Relaxed structures from a DFT study of Al on Zr's site next to a vacancy of O in HfZrO4 (Pc)

They can include metastable forms and reference structures, such as a clean host or a free molecule. Learned potentials proposed many of the starting structures, and made any amorphous part.

A periodic cell (AlHf24O95Zr23, charge +1), relaxed in HSE06:
143
Lattice="-5.2703 -10.0914 5.0721 -5.2277 5.0457 -10.1443 5.2845 -5.0457 -10.1443" pbc="T T T"
Zr -0.101 -1.189 -17.732
O -1.364 0.187 -16.486
O -1.372 -4.884 -16.39
O -0.688 -2.205 -15.959
Hf 0.222 -3.902 -15.157
Hf -2.402 -1.175 -15.227
Hf -2.324 -6.243 -15.11
O -3.777 -0.181 -13.958
O -1.159 0.186 -13.958
O -3.75 -5.224 -13.925
O -1.102 -4.875 -13.793
O -4.425 -7.857 -13.421
O -4.536 -2.884 -13.416
O 0.743 -2.816 -13.429
O -1.904 -2.167 -13.423
O -1.58 -7.233 -13.31
Zr -2.71 -8.88 -12.663
Zr -5.374 -6.211 -12.656
Zr 2.464 -3.892 -12.69
Zr -2.77 -3.825 -12.658
Zr -0.127 -1.172 -12.681
Zr -2.758 1.174 -12.685
Al -0.524 -6 -12.318
O 1.019 -5.229 -11.562
O -3.993 -10.257 -11.414
O -1.364 -9.889 -11.392
O -4.055 -5.215 -11.373
O 3.797 -4.916 -11.403
O -3.999 -0.171 -11.405
O -1.383 0.2 -11.407
O -1.513 -4.852 -11.307
O -3.321 -7.891 -10.883
O -5.95 -7.237 -10.87
O 1.92 -2.889 -10.855
O -3.357 -2.816 -10.873
O -5.963 -2.209 -10.855
O -0.715 -2.198 -10.889
O -3.343 2.212 -10.886
O -0.705 -7.182 -10.841
Hf -5.056 -8.925 -10.157
Hf 0.177 -3.873 -10.15
Hf -2.432 -11.279 -10.13
Hf 0.186 -8.883 -10.133
Hf -2.485 -6.246 -10.055
Hf 2.797 -6.248 -10.148
Hf -5.069 -3.869 -10.116
Hf -2.419 -1.161 -10.143
Hf -5.037 1.168 -10.115
O -3.804 -10.262 -8.879
O -1.178 -9.906 -8.865
O 1.452 -5.217 -8.932
O -6.441 -4.877 -8.872
O 4.103 -4.878 -8.878
O -3.795 -0.171 -8.881
O -1.16 0.189 -8.874
O -3.813 -5.204 -8.837
O -1.175 -4.862 -8.822
O -6.426 0.178 -8.827
O -1.897 -12.292 -8.357
O -4.515 -7.907 -8.368
O -7.169 -7.237 -8.351
O 3.353 -7.243 -8.376
O 0.737 -2.854 -8.352
O -4.51 2.21 -8.377
O 0.737 -7.898 -8.346
O -1.906 -7.237 -8.304
O -4.536 -2.872 -8.306
O -7.161 -2.191 -8.323
O -1.909 -2.173 -8.342
Zr -0.139 -11.27 -7.597
Zr -2.763 -8.931 -7.586
Zr 2.497 -8.923 -7.569
Zr -5.413 -6.271 -7.631
Zr -0.144 -6.236 -7.587
Zr -8.045 -3.858 -7.598
Zr 2.49 -3.867 -7.624
Zr -2.749 -3.841 -7.576
Zr -5.383 -1.184 -7.584
Zr -0.131 -1.184 -7.603
Zr -2.765 1.196 -7.592
O 1.233 -5.228 -6.356
O -4.028 -0.173 -6.367
O -4.026 -10.28 -6.325
O 1.231 -10.282 -6.321
O -1.399 -9.926 -6.319
O -4.03 -5.285 -6.328
O -9.325 -5.217 -6.325
O -6.663 -4.886 -6.344
O -1.413 -4.865 -6.284
O -1.389 0.201 -6.332
O -0.71 -12.301 -5.801
O -3.328 -7.896 -5.791
O 1.902 -7.891 -5.801
O -5.974 -7.238 -5.808
O -0.729 -7.235 -5.768
O -3.392 -2.856 -5.77
O 1.917 -2.857 -5.812
O -5.939 -2.217 -5.786
O -0.717 -2.209 -5.822
O -3.352 2.215 -5.83
O -8.542 -2.86 -5.742
Hf -5.126 -3.968 -5.219
Hf -2.446 -11.294 -5.061
Hf -5.061 -8.905 -5.069
Hf 0.191 -8.937 -5.076
Hf 0.191 -3.873 -5.077
Hf -2.451 -1.162 -5.094
Hf 0.203 -13.945 -5.04
Hf -7.711 -6.242 -5.048
Hf -2.437 -6.22 -5.03
O -3.707 -0.072 -3.92
O -3.808 -10.248 -3.796
O -1.183 -9.91 -3.797
O -9.038 -5.196 -3.794
O -3.824 -4.893 -3.776
O -1.139 -4.89 -3.76
O -6.401 -4.837 -3.809
O -1.147 0.135 -3.798
O -1.889 -12.286 -3.275
O -4.511 -7.823 -3.314
O -7.16 -7.205 -3.266
O 0.681 -2.863 -3.282
O -2.045 -2.203 -3.292
O -1.946 -7.18 -3.228
Zr -2.775 -8.904 -2.522
Zr -0.112 -6.263 -2.508
Zr -5.4 -6.209 -2.497
Zr -0.169 -1.188 -2.522
Zr -2.597 -3.905 -2.413
O -4.047 -10.268 -1.259
O -1.431 -9.91 -1.257
O -4.005 -5.225 -1.249
O -1.364 -4.912 -1.195
O -3.415 -2.83 -0.816
O -0.791 -2.275 -0.792
O -3.361 -7.906 -0.718
O -5.974 -7.229 -0.736
Hf -2.468 -11.269 -0.002
Hf -5.093 -8.925 0.015
Hf -2.469 -6.258 0.048
O -3.825 -10.27 1.273
O -3.832 -5.209 1.278
O -4.55 -7.905 1.811

A periodic cell (AlHf24O95Zr23, net moment 1 μB), relaxed in HSE06:
143
Lattice="-5.2703 -10.0914 5.0721 -5.2277 5.0457 -10.1443 5.2845 -5.0457 -10.1443" pbc="T T T"
Zr -0.1 -1.182 -17.748
O -1.367 -4.863 -16.465
O -1.363 0.215 -16.474
O -0.682 -2.183 -15.948
Hf -2.407 -6.235 -15.216
Hf 0.207 -3.863 -15.207
Hf -2.4 -1.153 -15.211
O -3.782 -0.183 -13.954
O -1.156 0.181 -13.951
O -3.802 -5.232 -13.947
O -1.166 -4.871 -13.941
O -4.508 -7.94 -13.422
O -1.895 -7.229 -13.408
O -4.534 -2.918 -13.399
O 0.737 -2.858 -13.414
O -1.893 -2.179 -13.422
Zr -2.75 -8.921 -12.675
Zr -5.331 -6.237 -12.681
Zr -0.126 -6.24 -12.669
Zr -2.734 -3.861 -12.668
Zr 2.506 -3.864 -12.673
Zr -0.125 -1.169 -12.659
Zr -2.74 1.192 -12.672
O -4.015 -10.266 -11.394
O -1.396 -9.898 -11.368
O -4.001 -5.217 -11.395
O 1.246 -5.234 -11.401
O -1.381 -4.87 -11.393
O 3.875 -4.876 -11.404
O -4.023 -0.191 -11.406
O -1.385 0.178 -11.397
O -3.334 -7.883 -10.881
O -5.957 -7.191 -10.861
O -0.694 -7.238 -10.86
O 1.937 -2.863 -10.88
O -3.316 -2.84 -10.882
O -0.698 -2.212 -10.891
O -3.321 2.19 -10.87
O -5.938 -2.164 -10.819
Hf -5.055 -3.858 -10.173
Hf -2.436 -11.262 -10.116
Hf -5.056 -8.89 -10.138
Hf 0.194 -8.911 -10.111
Hf -2.428 -6.223 -10.129
Hf 2.831 -6.219 -10.134
Hf 0.203 -3.875 -10.149
Hf -2.401 -1.176 -10.133
Hf -5.05 1.162 -10.145
O -6.448 -4.859 -8.968
O -3.803 -10.256 -8.855
O -3.811 -5.229 -8.873
O 1.456 -5.196 -8.868
O -1.168 -4.86 -8.858
O 4.083 -4.859 -8.876
O -3.762 -0.165 -8.871
O -1.064 0.123 -8.862
O -6.414 0.176 -8.862
O -1.17 -9.911 -8.809
O -7.167 -7.213 -8.36
O -4.536 -2.871 -8.355
O 0.781 -2.778 -8.415
O -1.907 -12.265 -8.323
O -4.519 -7.911 -8.343
O 0.734 -7.903 -8.319
O -1.894 -7.235 -8.338
O 3.353 -7.216 -8.333
O -7.168 -2.177 -8.319
O -1.9 -2.198 -8.324
O -4.533 2.178 -8.334
Zr -0.128 -11.297 -7.572
Zr -2.761 -8.904 -7.57
Zr 2.512 -8.915 -7.61
Zr -5.403 -6.236 -7.621
Zr -0.139 -6.221 -7.586
Zr -8.025 -3.877 -7.625
Zr -2.772 -3.88 -7.584
Zr 2.503 -3.837 -7.605
Zr -5.384 -1.196 -7.598
Zr -2.761 1.193 -7.588
Zr -0.131 -1.211 -7.534
O -6.652 -4.87 -6.363
O -4.024 -10.29 -6.287
O 1.25 -10.275 -6.332
O -9.277 -5.235 -6.35
O -4.037 -5.227 -6.326
O 1.246 -5.207 -6.336
O -1.4 -4.87 -6.296
O -4.035 -0.177 -6.324
O -1.416 0.182 -6.316
O -1.382 -9.869 -6.178
O -0.707 -12.305 -5.815
O -3.337 -7.863 -5.844
O 1.926 -7.902 -5.786
O -5.939 -7.246 -5.782
O -0.682 -7.222 -5.782
O -8.593 -2.86 -5.813
O -3.348 -2.847 -5.8
O 1.886 -2.806 -5.841
O -5.963 -2.198 -5.793
O -0.719 -2.2 -5.784
O -3.342 2.202 -5.796
Hf 0.197 -13.976 -5.078
Hf 0.242 -8.893 -5.083
Hf -7.677 -6.238 -5.079
Hf -5.063 -3.883 -5.069
Hf -2.46 -1.174 -5.058
Hf -2.456 -11.29 -5.036
Hf -4.973 -8.891 -4.987
Hf -2.428 -6.277 -4.995
Hf 0.186 -3.895 -5.042
O -3.453 -10 -3.786
O -9.066 -5.245 -3.811
O -3.809 -5.225 -3.785
O -6.446 -4.872 -3.803
O -1.186 -4.93 -3.768
O -3.826 -0.178 -3.798
O -1.192 0.177 -3.801
O -1.879 -12.227 -3.269
O -7.164 -7.243 -3.276
O -4.549 -2.869 -3.263
O 0.697 -2.882 -3.263
O -1.923 -2.194 -3.271
O -4.528 -7.892 -3.189
O -1.929 -7.403 -3.245
Zr -0.187 -6.293 -2.497
Zr -5.403 -6.227 -2.509
Zr -2.784 -3.864 -2.506
Zr -0.151 -1.192 -2.538
Al -2.939 -8.772 -2.399
O -1.48 -9.835 -1.521
O -4.055 -10.216 -1.301
O -4.056 -5.217 -1.24
O -1.434 -4.879 -1.243
O -3.342 -7.899 -0.754
O -5.994 -7.226 -0.708
O -3.359 -2.851 -0.709
O -0.727 -2.204 -0.728
Hf -2.458 -11.187 -0.111
Hf -5.089 -8.909 -0.012
Hf -2.473 -6.24 0.014
O -3.837 -10.273 1.233
O -3.824 -5.216 1.277
O -4.556 -7.901 1.786

A periodic cell (AlHf24O95Zr23, charge -1), relaxed in HSE06:
143
Lattice="-5.2703 -10.0914 5.0721 -5.2277 5.0457 -10.1443 5.2845 -5.0457 -10.1443" pbc="T T T"
Zr -0.102 -1.184 -17.747
O -1.366 -4.867 -16.464
O -1.375 0.197 -16.475
O -0.673 -2.186 -15.942
Hf -2.404 -6.234 -15.216
Hf 0.217 -3.862 -15.199
Hf -2.415 -1.179 -15.211
O -3.786 -0.19 -13.952
O -3.751 -5.218 -13.944
O -1.144 -4.871 -13.94
O -1.16 0.189 -13.949
O -4.503 -7.919 -13.448
O -1.882 -7.228 -13.41
O -4.542 -2.924 -13.377
O 0.739 -2.852 -13.402
O -1.89 -2.172 -13.415
Zr -5.358 -6.179 -12.762
Zr -2.762 -8.906 -12.683
Zr -0.115 -6.232 -12.667
Zr -2.733 -3.857 -12.669
Zr -0.12 -1.157 -12.658
Zr -2.744 1.186 -12.676
Zr 2.515 -3.835 -12.64
O -4.024 -10.256 -11.403
O -1.397 -9.894 -11.39
O -4.003 -5.212 -11.407
O 1.246 -5.233 -11.392
O -1.376 -4.863 -11.394
O 3.873 -4.898 -11.405
O -4.023 -0.194 -11.405
O -1.388 0.182 -11.395
O -3.33 -7.887 -10.876
O -5.975 -7.195 -10.856
O -0.696 -7.234 -10.863
O -3.316 -2.842 -10.871
O -0.693 -2.202 -10.881
O -3.322 2.188 -10.867
O 1.958 -2.864 -10.85
O -5.937 -2.159 -10.811
Hf -5.062 -3.869 -10.185
Hf -2.439 -11.251 -10.137
Hf -5.075 -8.873 -10.15
Hf 0.193 -8.908 -10.121
Hf -2.433 -6.215 -10.139
Hf 2.829 -6.222 -10.13
Hf 0.217 -3.863 -10.14
Hf -2.405 -1.178 -10.133
Hf -5.055 1.157 -10.145
O -6.446 -4.859 -8.958
O -3.809 -10.26 -8.865
O -3.814 -5.228 -8.879
O 1.457 -5.205 -8.863
O -1.17 -4.861 -8.856
O 4.088 -4.866 -8.877
O -3.769 -0.169 -8.87
O -1.086 0.137 -8.861
O -6.416 0.174 -8.86
O -1.181 -9.908 -8.845
O -1.908 -12.266 -8.359
O -4.538 -2.875 -8.351
O 0.758 -2.801 -8.382
O -4.533 -7.908 -8.348
O 0.725 -7.902 -8.328
O -7.176 -7.208 -8.344
O -1.906 -7.231 -8.341
O 3.349 -7.222 -8.328
O -7.169 -2.177 -8.318
O -1.903 -2.19 -8.322
O -4.535 2.176 -8.337
Zr -0.14 -11.293 -7.594
Zr -2.774 -8.908 -7.588
Zr 2.493 -8.906 -7.581
Zr -5.405 -6.233 -7.621
Zr -0.151 -6.234 -7.573
Zr -8.025 -3.877 -7.626
Zr -2.771 -3.877 -7.589
Zr 2.499 -3.847 -7.598
Zr -5.384 -1.196 -7.601
Zr -2.763 1.192 -7.592
Zr -0.12 -1.194 -7.547
O -6.653 -4.869 -6.364
O -4.028 -10.271 -6.296
O 1.233 -10.297 -6.326
O -1.392 -9.868 -6.254
O -9.279 -5.235 -6.347
O -4.039 -5.225 -6.332
O 1.231 -5.216 -6.329
O -1.407 -4.875 -6.293
O -4.031 -0.178 -6.321
O -1.414 0.187 -6.317
O -0.717 -12.345 -5.882
O -3.343 -7.868 -5.842
O 1.935 -7.917 -5.777
O -5.942 -7.241 -5.781
O -0.693 -7.244 -5.773
O -8.581 -2.866 -5.812
O -3.341 -2.845 -5.799
O 1.883 -2.819 -5.825
O -5.956 -2.198 -5.795
O -0.715 -2.195 -5.786
O -3.342 2.207 -5.808
Hf 0.194 -13.966 -5.081
Hf -7.682 -6.235 -5.08
Hf -5.059 -3.881 -5.071
Hf -2.452 -1.169 -5.055
Hf -2.394 -11.231 -4.984
Hf 0.166 -8.982 -5.047
Hf -4.985 -8.894 -4.995
Hf -2.424 -6.29 -4.996
Hf 0.181 -3.893 -5.044
O -3.528 -10.034 -3.757
O -9.065 -5.245 -3.81
O -3.809 -5.223 -3.79
O -6.446 -4.87 -3.813
O -1.187 -4.934 -3.767
O -3.806 -0.165 -3.788
O -1.181 0.175 -3.799
O -1.893 -12.255 -3.25
O -7.168 -7.24 -3.278
O -4.542 -2.865 -3.268
O 0.693 -2.888 -3.259
O -1.917 -2.2 -3.276
O -4.527 -7.887 -3.198
O -1.937 -7.4 -3.236
Zr -0.186 -6.305 -2.5
Zr -5.403 -6.225 -2.518
Zr -2.781 -3.868 -2.511
Zr -0.149 -1.192 -2.537
Al -2.93 -8.78 -2.394
O -1.49 -9.818 -1.486
O -4.056 -10.222 -1.284
O -4.057 -5.215 -1.244
O -1.437 -4.877 -1.24
O -3.344 -7.893 -0.757
O -5.993 -7.223 -0.719
O -3.36 -2.848 -0.718
O -0.728 -2.211 -0.725
Hf -2.45 -11.198 -0.107
Hf -5.088 -8.906 -0.01
Hf -2.475 -6.237 0.018
O -3.835 -10.274 1.242
O -3.829 -5.211 1.278
O -4.547 -7.897 1.774

A periodic cell (AlHf24O95Zr23, charge +1), relaxed in DD-r2SCAN (20.5% exact exchange):
143
Lattice="-5.2573 -10.0683 5.0593 -5.2122 5.0342 -10.1186 5.2723 -5.0342 -10.1186" pbc="T T T"
Zr -0.098 -1.182 -17.686
O -1.35 0.191 -16.441
O -1.358 -4.867 -16.347
O -0.682 -2.195 -15.905
Hf -2.394 -1.169 -15.185
Hf -2.317 -6.224 -15.072
Hf 0.223 -3.894 -15.116
O -3.743 -5.22 -13.887
O -3.773 -0.188 -13.921
O -1.162 0.193 -13.923
O -1.101 -4.86 -13.758
O -4.421 -7.849 -13.374
O -4.53 -2.889 -13.368
O 0.736 -2.82 -13.381
O -1.904 -2.151 -13.377
O -1.572 -7.21 -13.266
Zr 2.461 -3.884 -12.656
Zr -2.747 1.172 -12.651
Zr -2.701 -8.86 -12.63
Zr -5.357 -6.195 -12.621
Zr -2.758 -3.818 -12.622
Zr -0.124 -1.166 -12.647
Al -0.511 -5.987 -12.284
O 1.03 -5.226 -11.524
O -3.973 -10.235 -11.382
O -1.351 -9.861 -11.361
O 3.8 -4.896 -11.369
O -3.98 -0.174 -11.372
O -1.37 0.204 -11.374
O -4.032 -5.207 -11.34
O -1.493 -4.84 -11.279
O -3.307 -7.875 -10.841
O -5.929 -7.215 -10.825
O -0.697 -7.161 -10.803
O 1.92 -2.887 -10.811
O -3.342 -2.814 -10.829
O -5.942 -2.199 -10.811
O -0.708 -2.188 -10.846
O -3.33 2.204 -10.843
Hf -2.425 -11.249 -10.103
Hf -5.041 -8.905 -10.128
Hf 0.185 -8.863 -10.103
Hf 2.787 -6.226 -10.123
Hf -5.055 -3.861 -10.088
Hf 0.177 -3.865 -10.121
Hf -2.413 -1.155 -10.114
Hf -5.024 1.166 -10.088
Hf -2.476 -6.225 -10.031
O -3.8 -10.245 -8.856
O 1.439 -5.212 -8.906
O 4.084 -4.857 -8.856
O -3.793 -0.177 -8.858
O -1.164 0.198 -8.85
O -1.182 -9.875 -8.843
O -3.809 -5.201 -8.814
O -6.431 -4.856 -8.849
O -1.18 -4.842 -8.801
O -6.416 0.188 -8.807
O -1.898 -12.252 -8.323
O -4.511 -7.9 -8.331
O 0.727 -7.89 -8.309
O -7.157 -7.208 -8.316
O -1.907 -7.208 -8.273
O 3.336 -7.213 -8.344
O -4.532 -2.876 -8.272
O 0.726 -2.858 -8.318
O -7.15 -2.173 -8.29
O -1.911 -2.156 -8.307
O -4.506 2.195 -8.344
Zr -0.137 -11.242 -7.574
Zr -2.754 -8.91 -7.565
Zr -5.396 -6.253 -7.608
Zr -0.142 -6.218 -7.565
Zr 2.485 -3.858 -7.601
Zr -8.021 -3.85 -7.576
Zr -2.741 -3.833 -7.554
Zr -5.368 -1.177 -7.565
Zr -0.13 -1.179 -7.58
Zr -2.755 1.194 -7.571
Zr 2.493 -8.901 -7.547
O -4.006 -10.26 -6.305
O 1.24 -10.264 -6.298
O -1.386 -9.897 -6.3
O -4.012 -5.273 -6.306
O -9.291 -5.209 -6.306
O 1.238 -5.219 -6.335
O -6.639 -4.872 -6.326
O -1.402 -4.851 -6.266
O -4.01 -0.175 -6.347
O -1.379 0.205 -6.312
O -0.705 -12.267 -5.771
O -3.316 -7.879 -5.761
O 1.901 -7.876 -5.77
O -5.955 -7.217 -5.778
O 1.916 -2.853 -5.781
O -5.922 -2.207 -5.763
O -0.713 -2.199 -5.791
O -3.34 2.207 -5.8
O -0.724 -7.214 -5.737
O -8.516 -2.858 -5.711
O -3.38 -2.851 -5.741
Hf -5.113 -3.954 -5.201
Hf -5.049 -8.887 -5.054
Hf 0.191 -8.917 -5.06
Hf 0.191 -3.864 -5.06
Hf -2.447 -1.156 -5.077
Hf 0.2 -13.916 -5.028
Hf -2.44 -11.265 -5.046
Hf -7.692 -6.223 -5.034
Hf -2.432 -6.201 -5.014
O -3.708 -0.082 -3.905
O -3.806 -10.232 -3.786
O -1.187 -9.88 -3.787
O -9.025 -5.192 -3.785
O -3.823 -4.889 -3.761
O -1.143 -4.87 -3.752
O -6.393 -4.818 -3.801
O -1.153 0.145 -3.788
O -1.894 -12.245 -3.252
O -4.507 -7.816 -3.293
O 0.673 -2.866 -3.26
O -2.043 -2.186 -3.27
O -7.149 -7.176 -3.245
O -1.951 -7.15 -3.206
Zr -2.768 -8.884 -2.513
Zr -5.384 -6.19 -2.49
Zr -0.111 -6.245 -2.5
Zr -0.168 -1.182 -2.515
Zr -2.591 -3.893 -2.404
O -4.03 -10.246 -1.252
O -1.418 -9.881 -1.25
O -3.988 -5.215 -1.24
O -1.354 -4.897 -1.191
O -3.403 -2.827 -0.796
O -0.789 -2.264 -0.777
O -3.349 -7.891 -0.7
O -5.955 -7.207 -0.72
Hf -2.462 -11.239 0.001
Hf -5.081 -8.905 0.017
Hf -2.463 -6.239 0.049
O -3.824 -10.253 1.27
O -3.83 -5.202 1.277
O -4.548 -7.897 1.82

A periodic cell (AlHf24O95Zr23, net moment 1 μB), relaxed in DD-r2SCAN (20.5% exact exchange):
143
Lattice="-5.2573 -10.0683 5.0593 -5.2122 5.0342 -10.1186 5.2723 -5.0342 -10.1186" pbc="T T T"
Zr -0.096 -1.178 -17.704
O -1.353 -4.848 -16.425
O -1.35 0.218 -16.433
O -0.676 -2.174 -15.895
Hf -2.397 -6.218 -15.179
Hf 0.21 -3.856 -15.171
Hf -2.394 -1.148 -15.173
O -3.791 -5.224 -13.917
O -1.165 -4.852 -13.91
O -3.781 -0.191 -13.921
O -1.16 0.19 -13.919
O -4.502 -7.93 -13.379
O -1.895 -7.201 -13.366
O -4.528 -2.923 -13.354
O 0.73 -2.862 -13.372
O -1.895 -2.161 -13.379
Zr -5.317 -6.216 -12.655
Zr -2.74 -8.9 -12.645
Zr -0.121 -6.224 -12.639
Zr -2.722 -3.852 -12.637
Zr 2.502 -3.857 -12.644
Zr -0.122 -1.164 -12.629
Zr -2.731 1.187 -12.641
O -3.996 -10.245 -11.365
O -3.982 -5.208 -11.369
O 1.253 -5.225 -11.373
O -1.368 -4.856 -11.365
O 3.874 -4.861 -11.376
O -4.002 -0.195 -11.379
O -1.371 0.185 -11.366
O -1.383 -9.871 -11.34
O -0.694 -2.204 -10.854
O -3.321 -7.868 -10.842
O -5.938 -7.169 -10.823
O -0.688 -7.217 -10.821
O 1.935 -2.86 -10.843
O -3.303 -2.838 -10.842
O -5.917 -2.153 -10.781
O -3.308 2.182 -10.831
Hf -5.044 -3.852 -10.152
Hf -2.43 -11.233 -10.092
Hf -5.044 -8.87 -10.114
Hf 0.194 -8.893 -10.087
Hf -2.421 -6.206 -10.105
Hf 2.825 -6.203 -10.11
Hf 0.202 -3.869 -10.125
Hf -2.396 -1.171 -10.109
Hf -5.036 1.158 -10.121
O -3.808 -5.223 -8.856
O -6.438 -4.839 -8.948
O 4.066 -4.841 -8.857
O -3.761 -0.172 -8.854
O -3.801 -10.239 -8.836
O -1.174 -9.88 -8.789
O 1.445 -5.193 -8.85
O -1.171 -4.84 -8.84
O -1.074 0.134 -8.842
O -6.406 0.183 -8.845
O 0.773 -2.782 -8.388
O -1.91 -12.225 -8.292
O -4.515 -7.902 -8.313
O 0.724 -7.894 -8.289
O -7.156 -7.184 -8.329
O -1.898 -7.206 -8.308
O 3.336 -7.188 -8.303
O -4.531 -2.875 -8.326
O -7.156 -2.16 -8.29
O -1.899 -2.179 -8.294
O -4.528 2.162 -8.305
Zr -0.127 -11.268 -7.553
Zr -2.754 -8.885 -7.551
Zr 2.505 -8.895 -7.591
Zr -5.386 -6.219 -7.603
Zr -0.138 -6.205 -7.569
Zr -8.002 -3.868 -7.607
Zr -2.762 -3.869 -7.569
Zr 2.497 -3.831 -7.588
Zr -5.367 -1.191 -7.583
Zr -2.751 1.187 -7.573
Zr -0.119 -1.197 -7.523
O -4.008 -10.269 -6.27
O 1.252 -10.253 -6.315
O -9.243 -5.226 -6.333
O -4.015 -5.22 -6.31
O 1.249 -5.196 -6.32
O -6.625 -4.853 -6.347
O -1.388 -4.854 -6.282
O -4.013 -0.18 -6.311
O -1.401 0.188 -6.302
O -1.375 -9.845 -6.159
O -0.704 -12.274 -5.788
O 1.922 -7.886 -5.76
O -3.328 -7.849 -5.819
O -5.921 -7.223 -5.755
O -0.679 -7.202 -5.757
O -8.566 -2.856 -5.787
O -3.334 -2.844 -5.774
O 1.884 -2.802 -5.815
O -5.942 -2.189 -5.767
O -0.709 -2.187 -5.762
O -3.328 2.194 -5.771
Hf 0.196 -13.945 -5.065
Hf 0.239 -8.875 -5.066
Hf -7.658 -6.219 -5.067
Hf -5.049 -3.876 -5.058
Hf -2.452 -11.265 -5.022
Hf -4.965 -8.872 -4.977
Hf -2.425 -6.26 -4.987
Hf 0.183 -3.885 -5.032
Hf -2.45 -1.169 -5.05
O -3.466 -9.994 -3.768
O -9.05 -5.239 -3.804
O -3.807 -5.222 -3.779
O -6.437 -4.852 -3.798
O -1.192 -4.913 -3.763
O -3.821 -0.185 -3.794
O -1.196 0.186 -3.796
O -1.882 -12.191 -3.253
O -7.153 -7.214 -3.259
O -1.923 -2.179 -3.258
O -4.524 -7.888 -3.167
O -1.934 -7.387 -3.232
O -4.543 -2.874 -3.247
O 0.688 -2.886 -3.246
Zr -0.187 -6.277 -2.495
Zr -5.388 -6.211 -2.504
Zr -2.775 -3.856 -2.502
Zr -0.149 -1.186 -2.533
Al -2.938 -8.753 -2.385
O -1.472 -9.803 -1.515
O -4.035 -10.188 -1.295
O -4.038 -5.207 -1.237
O -1.422 -4.863 -1.242
O -3.331 -7.882 -0.741
O -5.975 -7.203 -0.692
O -3.347 -2.848 -0.696
O -0.723 -2.195 -0.716
Hf -2.453 -11.16 -0.108
Hf -5.077 -8.887 -0.011
Hf -2.468 -6.221 0.013
O -3.836 -10.256 1.228
O -3.824 -5.212 1.272
O -4.553 -7.893 1.792
